Relaxed structures: Al0.0625Ga0.9375As0.4375Sb0.5625/GaAs0.125Sb0.875 on InP(001)

Each layer is strained to the substrate's lattice, and an alloy is one quasirandom cell.

A superlattice of the two layers (Al2As15Ga46Sb33), relaxed in r2SCAN:
96
Lattice="8.3226 0 0 0 8.3226 0 0 0 36.3923" pbc="T T T"
Ga 4.12 4.086 0.599
Ga 4.068 0.061 0.7
Ga 0.027 4.16 0.735
Ga 0.111 0.007 0.839
Sb 6.21 0.01 2.227
Sb 6.196 4.16 2.227
As 2.131 0.004 2.252
Sb 2.119 4.157 2.279
Al 2.181 1.957 3.74
Ga 6.146 2.068 3.8
Ga 6.212 6.266 3.815
Ga 2.116 6.35 3.758
Sb 0.005 2.048 5.245
As 4.147 2.027 5.221
As 0.011 6.307 5.159
As 4.152 6.285 5.201
Ga 4.148 4.164 6.501
Ga 0.009 4.306 6.585
Ga 4.165 8.305 6.674
Ga 8.317 8.211 6.756
Sb 2.107 4.195 8.11
Sb 6.213 4.197 8.112
As 2.107 8.274 8.103
As 6.212 8.274 8.105
Ga 2.082 1.973 9.514
Ga 6.242 1.958 9.53
Ga 2.178 6.336 9.628
Ga 6.134 6.355 9.644
Sb 0.013 2.019 11.109
Sb 4.153 2.038 11.106
Sb 0.005 6.297 11.118
As 4.146 6.31 11.101
Ga 4.171 4.29 12.503
Ga 8.308 4.16 12.613
Ga 4.089 8.217 12.652
Ga 0.108 8.317 12.768
Sb 2.115 4.191 14.114
Sb 6.205 4.203 14.176
As 2.133 8.27 14.171
Sb 6.223 8.287 14.185
Al 2.207 1.977 15.56
Ga 6.111 2.068 15.698
Ga 2.08 6.306 15.692
Ga 6.256 6.263 15.822
As 4.109 2.047 17.116
Sb 0.032 2.055 17.069
As 4.125 6.271 17.12
As 0.046 6.281 17.17
Ga 4.121 4.165 18.44
Ga 0.03 4.226 18.541
Ga 4.083 8.314 18.552
Ga 0.101 8.276 18.653
Sb 6.204 4.151 20.036
As 2.126 0.011 20.084
Sb 6.218 0.001 20.085
Sb 2.113 4.159 20.094
Ga 2.113 6.345 21.538
Ga 2.164 1.99 21.6
Ga 6.218 6.227 21.606
Ga 6.142 2.084 21.663
Sb 0.006 2.064 23.126
As 4.142 2.064 23.122
Sb 0.018 6.257 23.118
Sb 4.148 6.252 23.162
Ga 4.163 0.102 24.63
Ga 4.149 4.054 24.613
Ga 0.016 4.161 24.682
Ga 8.319 8.321 24.711
Sb 2.099 0.02 26.247
Sb 6.222 0.02 26.245
Sb 2.098 4.14 26.241
Sb 6.228 4.147 26.241
Ga 2.081 2.085 27.835
Ga 6.243 2.071 27.844
Ga 2.095 6.237 27.803
Ga 6.226 6.259 27.823
Sb 0.01 2.068 29.406
Sb 4.154 2.069 29.412
Sb 0.011 6.26 29.408
Sb 4.148 6.258 29.41
Ga 0.095 0.023 31.034
Ga 4.071 0.002 31.02
Ga 8.306 4.146 30.965
Ga 4.18 4.165 30.955
As 2.094 0.031 32.503
Sb 6.233 0.021 32.517
Sb 2.09 4.148 32.497
Sb 6.233 4.138 32.571
Ga 2.072 6.342 33.927
Ga 2.155 2.001 34.032
Ga 6.26 6.27 34.076
Ga 6.14 2.045 34.174
Sb 4.117 6.271 35.538
Sb 0.033 2.045 35.601
As 4.103 2.04 35.583
Sb 0.053 6.281 35.6
